Relaxed structures from a DFT study of the asymmetric 39° grain boundary (2 -1 2)/(3 -7 14) in C11b WSi2

They can include metastable forms and reference structures, such as a clean host or a free molecule. Learned potentials proposed many of the starting structures, and made any amorphous part.

A form of the boundary (198 Si and 99 W atoms), relaxed in r2SCAN:
297
Lattice="10.1072 0 0.0048 1.9677 11.8284 0.0063 1.3393 -2.3914 34.2477" pbc="T T T"
W 5.054 0 0
W 0.984 5.914 0
Si 5.035 2.597 0.239
Si 11.074 8.522 0.237
Si 5.039 5.223 0.445
Si 11.077 11.139 0.448
W 9.087 1.912 0.668
W 5.018 7.837 0.673
Si 9.073 4.518 0.898
Si 5 10.438 0.909
Si 3.035 1.22 1.128
Si 9.072 7.142 1.11
W 3.018 3.824 1.345
W 9.056 9.747 1.346
Si 7.073 0.512 1.589
Si 2.997 6.436 1.57
Si 7.072 3.135 1.794
Si 3 9.061 1.804
W 7.048 5.734 2
W 2.982 11.658 2.026
Si 0.996 2.439 2.24
Si 7.032 8.355 2.238
Si 0.999 5.053 2.469
Si 7.038 10.97 2.476
W 5.052 1.739 2.704
W 11.092 7.658 2.687
Si 5.023 4.342 2.914
Si 11.074 10.259 2.965
Si 9.101 1.056 3.15
Si 5.031 6.971 3.124
W 9.092 3.65 3.34
W 5.007 9.589 3.378
Si 3.036 0.336 3.641
Si 9.07 6.283 3.564
Si 3.038 2.951 3.838
Si 9.072 8.887 3.829
W 3.02 5.561 4.014
W 9.047 11.492 4.052
Si 7.07 2.264 4.266
Si 2.981 8.171 4.289
Si 7.063 4.864 4.489
Si 2.984 10.779 4.546
W 7.028 7.477 4.643
W 1.025 1.568 4.68
Si 7.052 10.087 4.939
Si 0.993 4.184 4.961
Si 5.061 0.856 5.241
Si 11.096 6.784 5.205
W 5.032 3.435 5.422
W 11.082 9.403 5.398
Si 5.036 6.086 5.547
Si 9.078 0.205 5.645
Si 9.11 2.796 5.849
Si 4.996 8.714 5.835
W 9.04 5.394 5.909
W 4.973 11.294 6.167
Si 3.018 2.063 6.319
Si 9.097 7.971 6.286
Si 2.991 4.651 6.44
W 7.107 1.417 6.669
W 3.017 7.285 6.724
Si 9.119 10.574 6.686
Si 0.99 0.66 7.033
Si 7.058 6.554 7.075
Si 7.298 3.92 7.173
Si 2.809 9.848 7.155
W 7.064 9.125 7.252
W 1.016 3.274 7.39
Si 5.032 -0.123 7.717
Si 5.144 2.615 7.912
W 5.049 5.167 7.881
Si 11.022 7.496 8.074
W 9.06 -0.333 8.159
Si 5.019 7.916 8.163
Si 9.741 5.264 8.3
W 2.431 5.295 8.748
Si 2.718 -0.079 8.912
Si 8.672 8.058 8.931
Si 6.999 0.903 9.086
Si 10.723 1.435 9.253
W 8.715 2.999 9.353
Si 6.819 4.695 9.528
Si 6.855 9.807 9.571
W 2.752 8.141 9.702
Si 10.679 9.622 9.714
Si 2.697 2.833 9.829
Si 4.55 6.43 9.862
W 4.671 1.146 10.017
Si 10.746 4.408 10.342
W 8.703 6.061 10.508
Si 4.662 9.478 10.585
W 0.698 -0.725 10.744
Si 6.719 7.618 10.653
Si 8.754 0.794 10.783
Si 6.655 2.551 10.886
W 4.642 4.196 11.029
Si 2.573 5.914 11.216
Si 10.737 7.517 11.265
W 8.691 9.098 11.431
Si 2.683 0.651 11.582
Si 6.781 10.915 11.617
W 10.751 2.294 11.704
Si 8.714 3.876 11.844
Si 6.689 5.534 12.008
W 4.65 7.256 12.144
Si 2.641 8.937 12.184
Si 10.679 10.549 12.216
W 6.731 0.399 12.458
Si 4.681 2.03 12.488
Si 2.643 3.654 12.59
W 10.73 5.338 12.786
Si 8.707 6.996 12.876
Si 6.684 8.638 12.989
W 4.683 10.292 13.076
Si 10.773 0.099 13.152
Si 8.744 1.762 13.3
W 6.692 3.409 13.423
Si 4.663 5.055 13.503
Si 2.635 6.733 13.671
W 10.731 8.384 13.756
Si 8.715 10.036 13.862
Si 4.708 -0.128 14.012
W 2.668 1.503 14.085
Si 10.764 3.154 14.191
Si 8.709 4.8 14.328
W 6.691 6.459 14.462
Si 4.683 8.131 14.574
Si 2.632 9.774 14.655
W 8.762 -0.414 14.761
Si 6.73 1.234 14.851
Si 4.681 2.893 14.989
W 2.662 4.547 15.102
Si 10.744 6.209 15.215
Si 8.706 7.855 15.338
Si 2.697 -0.662 15.541
W 6.686 9.513 15.456
Si 10.763 0.981 15.656
W 8.741 2.633 15.771
Si 6.715 4.287 15.88
Si 4.672 5.938 16.011
W 2.653 7.602 16.125
Si 10.742 9.253 16.218
Si 6.735 -0.928 16.342
W 4.709 0.727 16.456
Si 2.687 2.377 16.546
Si 10.752 4.028 16.681
W 8.732 5.684 16.791
Si 6.707 7.338 16.904
Si 4.668 8.992 17.036
W 0.678 -1.188 17.124
Si 8.762 0.46 17.212
Si 6.723 2.115 17.345
W 4.698 3.769 17.457
Si 2.678 5.425 17.567
Si 10.744 7.076 17.702
W 8.721 8.726 17.792
Si 6.695 10.38 17.906
Si 2.688 0.2 18.03
W 10.777 1.85 18.123
Si 8.758 3.514 18.237
Si 6.715 5.166 18.369
W 4.689 6.82 18.477
Si 2.667 8.472 18.592
Si 10.733 10.115 18.707
W 6.745 -0.061 18.792
Si 4.724 1.597 18.91
Si 2.686 3.243 19.033
W 10.769 4.905 19.146
Si 8.749 6.56 19.259
Si 6.7 8.218 19.397
W 4.668 9.867 19.488
Si 10.799 -0.321 19.593
Si 8.748 1.321 19.675
W 6.739 2.994 19.786
Si 4.721 4.653 19.921
Si 2.666 6.299 20.057
W 10.762 7.95 20.163
Si 8.722 9.58 20.236
Si 4.716 -0.584 20.386
W 2.7 1.068 20.492
Si 10.795 2.72 20.578
Si 8.767 4.397 20.746
W 6.739 6.044 20.825
Si 4.686 7.691 20.948
Si 2.658 9.353 21.097
W 8.748 -0.839 21.172
Si 6.747 0.815 21.259
Si 4.723 2.456 21.373
W 2.7 4.114 21.462
Si 10.788 5.798 21.658
Si 8.749 7.423 21.76
W 6.7 9.053 21.79
Si 2.752 -1.096 22.032
Si 10.789 0.516 22.064
W 8.78 2.196 22.104
Si 6.741 3.919 22.24
Si 4.716 5.577 22.405
W 2.679 7.159 22.544
Si 6.649 -1.462 22.631
Si 10.747 8.801 22.666
W 4.74 0.355 22.817
Si 2.693 1.936 22.983
Si 10.857 3.538 23.032
W 8.789 5.256 23.219
Si 6.775 6.901 23.362
Si 4.676 8.658 23.465
W 12.732 10.177 23.504
Si 6.712 1.834 23.596
Si 8.769 -0.025 23.663
W 4.727 3.391 23.741
Si 2.684 5.045 23.907
W 8.76 8.306 24.231
Si 8.88 3.023 24.387
Si 10.734 6.62 24.42
Si 2.752 -0.17 24.534
W 10.678 1.311 24.547
Si 6.576 -0.354 24.677
Si 6.612 4.758 24.721
W 4.716 6.454 24.895
Si 2.707 8.018 24.995
Si 6.431 8.55 25.162
Si 4.758 1.394 25.317
Si 10.712 9.531 25.336
W 11 4.157 25.5
Si 3.69 4.188 25.949
Si 8.412 1.536 26.085
W 4.371 9.786 26.09
Si 2.408 1.956 26.175
Si 8.286 6.838 26.336
W 8.381 4.285 26.367
Si 8.398 9.576 26.531
W 12.414 6.179 26.858
W 6.366 0.327 26.996
Si 10.621 -0.395 27.093
Si 6.132 5.533 27.076
Si 6.372 2.899 27.173
Si 12.44 8.792 27.215
W 10.413 2.168 27.524
Si 4.311 -1.122 27.562
W 6.323 8.036 27.579
Si 10.44 4.801 27.808
Si 10.413 7.39 27.929
Si 4.334 1.481 27.962
W 8.457 -1.842 28.081
W 4.39 4.059 28.339
Si 8.434 0.738 28.414
Si 4.321 6.657 28.399
Si 4.353 9.248 28.603
Si 8.394 3.367 28.701
W 2.348 0.049 28.85
W 8.398 6.018 28.826
Si 2.334 2.668 29.043
Si 8.369 8.597 29.007
Si 6.378 -0.634 29.309
Si 12.437 5.269 29.287
W 6.402 1.976 29.605
W 12.405 7.885 29.568
Si 10.446 -1.326 29.702
Si 6.367 4.588 29.759
Si 10.449 1.281 29.959
Si 6.361 7.189 29.983
W 4.383 -2.04 30.196
W 10.41 3.891 30.234
Si 4.358 0.565 30.419
Si 10.393 6.502 30.41
Si 10.395 9.116 30.607
Si 4.361 3.17 30.684
W 8.424 -0.136 30.871
W 4.338 5.802 30.908
Si 8.4 2.481 31.124
Si 4.329 8.396 31.099
Si 2.356 -0.807 31.283
Si 8.407 5.111 31.334
W 8.378 7.714 31.544
W 2.338 1.794 31.561
Si 6.392 -1.517 31.772
Si 12.431 4.399 31.779
Si 6.398 1.098 32.01
Si 12.434 7.014 32.009
W 10.448 -2.206 32.222
W 6.382 3.719 32.248
Si 10.431 0.391 32.444
Si 6.358 6.318 32.454
Si 10.434 3.017 32.678
Si 6.357 8.94 32.66
W 4.375 -0.294 32.902
W 10.412 5.628 32.903
Si 4.358 2.31 33.138
Si 10.395 8.232 33.12
Si 8.43 -0.986 33.339
Si 4.357 4.934 33.35
W 8.413 1.615 33.575
W 4.343 7.541 33.58
Si 2.354 -1.687 33.8
Si 8.392 4.23 33.803
Si 2.356 0.931 34.011
Si 8.396 6.856 34.009

A form of the boundary (198 Si and 99 W atoms), relaxed in r2SCAN:
297
Lattice="10.1072 0 -0.0021 1.9677 11.8284 0.0059 1.3414 -2.3909 34.2438" pbc="T T T"
W 5.054 0 0
W 0.984 5.914 0
Si 5.037 2.597 0.241
Si 11.076 8.521 0.236
Si 5.039 5.223 0.445
Si 11.078 11.141 0.447
W 9.088 1.912 0.668
W 5.017 7.837 0.674
Si 9.074 4.518 0.902
Si 4.999 10.438 0.909
Si 3.037 1.222 1.128
Si 9.073 7.144 1.109
W 3.018 3.824 1.346
W 9.056 9.748 1.346
Si 7.073 0.515 1.586
Si 2.996 6.435 1.568
Si 7.074 3.135 1.795
Si 3.001 9.059 1.804
W 7.049 5.734 2
W 2.984 11.658 2.029
Si 0.996 2.439 2.241
Si 7.032 8.355 2.236
Si 1 5.053 2.47
Si 7.039 10.972 2.474
W 5.055 1.738 2.702
W 11.092 7.666 2.695
Si 5.024 4.341 2.911
Si 11.068 10.265 2.938
Si 5.03 6.971 3.122
Si 9.106 1.06 3.154
W 9.094 3.651 3.345
W 5.003 9.588 3.383
Si 3.04 0.341 3.64
Si 9.072 6.286 3.561
Si 3.042 2.951 3.843
Si 9.08 8.889 3.831
W 3.021 5.565 4.013
W 9.056 11.487 4.049
Si 7.075 2.267 4.271
Si 2.981 8.162 4.298
Si 7.066 4.861 4.489
Si 2.986 10.784 4.529
W 7.029 7.475 4.638
W 1.027 1.563 4.69
Si 7.05 10.089 4.931
Si 0.992 4.174 4.962
Si 5.072 0.866 5.246
Si 11.108 6.769 5.228
W 5.03 3.441 5.416
W 11.09 9.392 5.443
Si 5.036 6.085 5.547
Si 9.081 0.202 5.641
Si 4.999 8.702 5.838
Si 9.125 2.8 5.883
W 9.044 5.397 5.909
W 4.98 11.3 6.161
Si 3.027 2.072 6.333
Si 9.059 7.954 6.265
Si 2.994 4.669 6.423
W 7.116 1.414 6.669
Si 9.068 10.619 6.658
W 3.009 7.285 6.762
Si 0.997 0.671 7.044
Si 7.051 6.557 7.067
Si 2.943 9.876 7.099
Si 7.302 3.92 7.183
W 7.057 9.133 7.238
W 1.041 3.317 7.425
Si 5.027 -0.121 7.73
Si 5.152 2.605 7.902
W 5.045 5.156 7.885
Si 11.021 8.456 7.856
W 9.092 -0.508 8.109
Si 5.06 7.89 8.175
Si 9.635 5.256 8.3
W 2.475 5.273 8.741
Si 2.705 -0.107 8.928
Si 8.727 8.053 8.893
Si 7.018 0.872 9.077
Si 10.696 1.42 9.239
W 8.701 2.992 9.357
Si 6.811 4.691 9.533
Si 6.851 9.761 9.565
W 2.752 8.174 9.671
Si 2.701 2.83 9.84
Si 4.539 6.443 9.864
Si 10.663 9.69 9.908
W 4.67 1.145 10.013
Si 10.738 4.41 10.297
W 8.705 6.064 10.487
Si 6.704 7.613 10.644
Si 4.646 9.48 10.58
W 0.679 -0.722 10.749
Si 8.75 0.816 10.82
Si 6.643 2.547 10.881
W 4.635 4.198 11.024
Si 2.555 5.91 11.198
Si 10.728 7.499 11.233
W 8.678 9.099 11.443
Si 2.677 0.66 11.581
Si 6.769 10.911 11.603
W 10.741 2.291 11.695
Si 8.708 3.879 11.837
Si 6.68 5.537 12.01
W 4.637 7.253 12.148
Si 2.632 8.927 12.182
Si 10.675 10.567 12.275
W 6.717 0.4 12.457
Si 4.672 2.034 12.487
Si 2.633 3.662 12.584
W 10.721 5.334 12.778
Si 8.7 6.995 12.87
Si 6.667 8.636 12.985
W 4.666 10.296 13.073
Si 10.768 0.106 13.161
Si 8.732 1.771 13.303
W 6.682 3.411 13.422
Si 4.651 5.057 13.5
Si 2.623 6.732 13.665
W 10.721 8.384 13.752
Si 8.698 10.035 13.866
Si 4.695 -0.127 14.006
W 2.658 1.508 14.082
Si 10.755 3.158 14.189
Si 8.7 4.803 14.324
W 6.68 6.459 14.459
Si 4.669 8.134 14.571
Si 2.623 9.773 14.655
W 8.751 -0.411 14.765
Si 6.719 1.236 14.852
Si 4.672 2.896 14.988
W 2.651 4.548 15.1
Si 10.733 6.207 15.209
Si 8.696 7.855 15.337
Si 2.687 -0.659 15.541
W 6.674 9.515 15.453
Si 10.754 0.984 15.658
W 8.731 2.634 15.77
Si 6.705 4.288 15.879
Si 4.661 5.939 16.008
W 2.642 7.603 16.123
Si 10.73 9.252 16.215
Si 6.725 -0.925 16.343
W 4.698 0.729 16.454
Si 2.677 2.38 16.546
Si 10.742 4.03 16.68
W 8.721 5.685 16.789
Si 6.697 7.339 16.901
Si 4.656 8.992 17.03
W 10.774 -1.186 17.121
Si 8.753 0.464 17.216
Si 6.712 2.117 17.344
W 4.688 3.771 17.456
Si 2.667 5.426 17.566
Si 10.733 7.076 17.699
W 8.711 8.727 17.791
Si 6.684 10.381 17.902
Si 2.679 0.204 18.03
W 10.768 1.853 18.122
Si 8.748 3.517 18.238
Si 6.704 5.168 18.367
W 4.679 6.822 18.475
Si 2.655 8.472 18.588
Si 10.722 10.115 18.704
W 6.736 -0.06 18.792
Si 4.713 1.6 18.909
Si 2.676 3.249 19.036
W 10.758 4.908 19.145
Si 8.737 6.56 19.257
Si 6.69 8.22 19.394
W 4.658 9.866 19.481
Si 10.786 -0.317 19.591
Si 8.74 1.322 19.674
W 6.729 2.996 19.787
Si 4.71 4.653 19.921
Si 2.654 6.298 20.056
W 10.751 7.948 20.163
Si 8.714 9.583 20.239
Si 4.712 -0.579 20.379
W 2.688 1.072 20.493
Si 10.786 2.724 20.58
Si 8.758 4.399 20.746
W 6.727 6.044 20.823
Si 4.677 7.684 20.942
Si 2.642 9.35 21.085
W 8.743 -0.841 21.173
Si 6.743 0.82 21.26
Si 4.709 2.461 21.375
W 2.688 4.122 21.468
Si 10.777 5.794 21.661
Si 8.737 7.422 21.759
W 6.692 9.056 21.789
Si 2.734 -1.112 21.97
Si 10.777 0.529 22.064
W 8.773 2.202 22.097
Si 6.729 3.918 22.236
Si 4.701 5.577 22.409
Si 6.64 -1.455 22.643
W 2.668 7.165 22.55
Si 10.732 8.796 22.665
W 4.731 0.357 22.802
Si 2.681 1.957 23.012
Si 10.854 3.546 23.048
W 8.775 5.257 23.222
Si 6.767 6.909 23.364
Si 4.659 8.64 23.425
W 12.73 10.177 23.497
Si 6.706 1.843 23.601
Si 8.763 -0.024 23.666
W 4.704 3.392 23.758
Si 2.672 5.046 23.948
W 8.739 8.311 24.232
Si 2.746 -0.234 24.338
Si 8.87 3.013 24.382
Si 10.709 6.626 24.406
W 10.658 1.282 24.574
Si 6.559 -0.306 24.68
Si 6.598 4.765 24.712
W 4.708 6.463 24.888
Si 2.714 8.036 25.006
Si 6.391 8.584 25.168
Si 10.705 9.563 25.318
Si 4.682 1.403 25.353
W 10.934 4.183 25.504
Si 3.774 4.2 25.945
Si 8.349 1.566 26.07
W 4.317 9.964 26.137
Si 8.257 6.851 26.344
Si 2.388 1 26.389
W 8.364 4.3 26.361
Si 8.383 9.577 26.515
W 12.369 6.139 26.821
W 6.352 0.323 27.008
Si 10.466 -0.42 27.147
Si 6.107 5.535 27.062
Si 6.358 2.898 27.179
Si 12.412 8.785 27.202
W 10.401 2.171 27.483
Si 4.341 -1.164 27.587
W 6.293 8.042 27.576
Si 10.415 4.787 27.822
Si 10.382 7.384 27.912
Si 4.35 1.501 27.981
W 8.429 -1.845 28.084
W 4.365 4.059 28.336
Si 8.41 0.754 28.408
Si 4.285 6.656 28.362
Si 4.329 9.253 28.604
Si 8.373 3.371 28.698
W 2.32 0.064 28.803
W 8.379 6.015 28.83
Si 2.301 2.687 29.017
Si 8.338 8.589 29
Si 6.36 -0.633 29.315
Si 12.417 5.282 29.284
W 6.38 1.981 29.608
W 12.382 7.893 29.556
Si 10.423 -1.328 29.717
Si 6.343 4.594 29.756
Si 10.428 1.294 29.948
Si 6.335 7.189 29.975
W 4.353 -2.031 30.197
W 10.389 3.891 30.233
Si 4.329 0.567 30.414
Si 10.367 6.505 30.403
Si 10.37 9.114 30.605
Si 4.338 3.17 30.685
W 8.406 -0.133 30.862
W 4.315 5.805 30.901
Si 8.379 2.485 31.123
Si 4.303 8.395 31.092
Si 2.341 -0.809 31.307
Si 8.385 5.115 31.334
W 8.355 7.718 31.543
W 2.317 1.79 31.55
Si 6.37 -1.516 31.772
Si 12.409 4.402 31.775
Si 6.377 1.101 32.009
Si 12.413 7.017 32.004
W 10.425 -2.202 32.216
W 6.36 3.722 32.245
Si 10.408 0.397 32.441
Si 6.335 6.32 32.45
Si 10.414 3.021 32.677
Si 6.336 8.94 32.659
W 4.353 -0.292 32.899
W 10.391 5.632 32.9
Si 4.336 2.312 33.136
Si 10.373 8.234 33.117
Si 8.41 -0.982 33.336
Si 4.336 4.938 33.343
W 8.392 1.619 33.571
W 4.321 7.544 33.577
Si 2.332 -1.685 33.799
Si 8.37 4.233 33.8
Si 2.334 0.935 34.009
Si 8.373 6.859 34.004
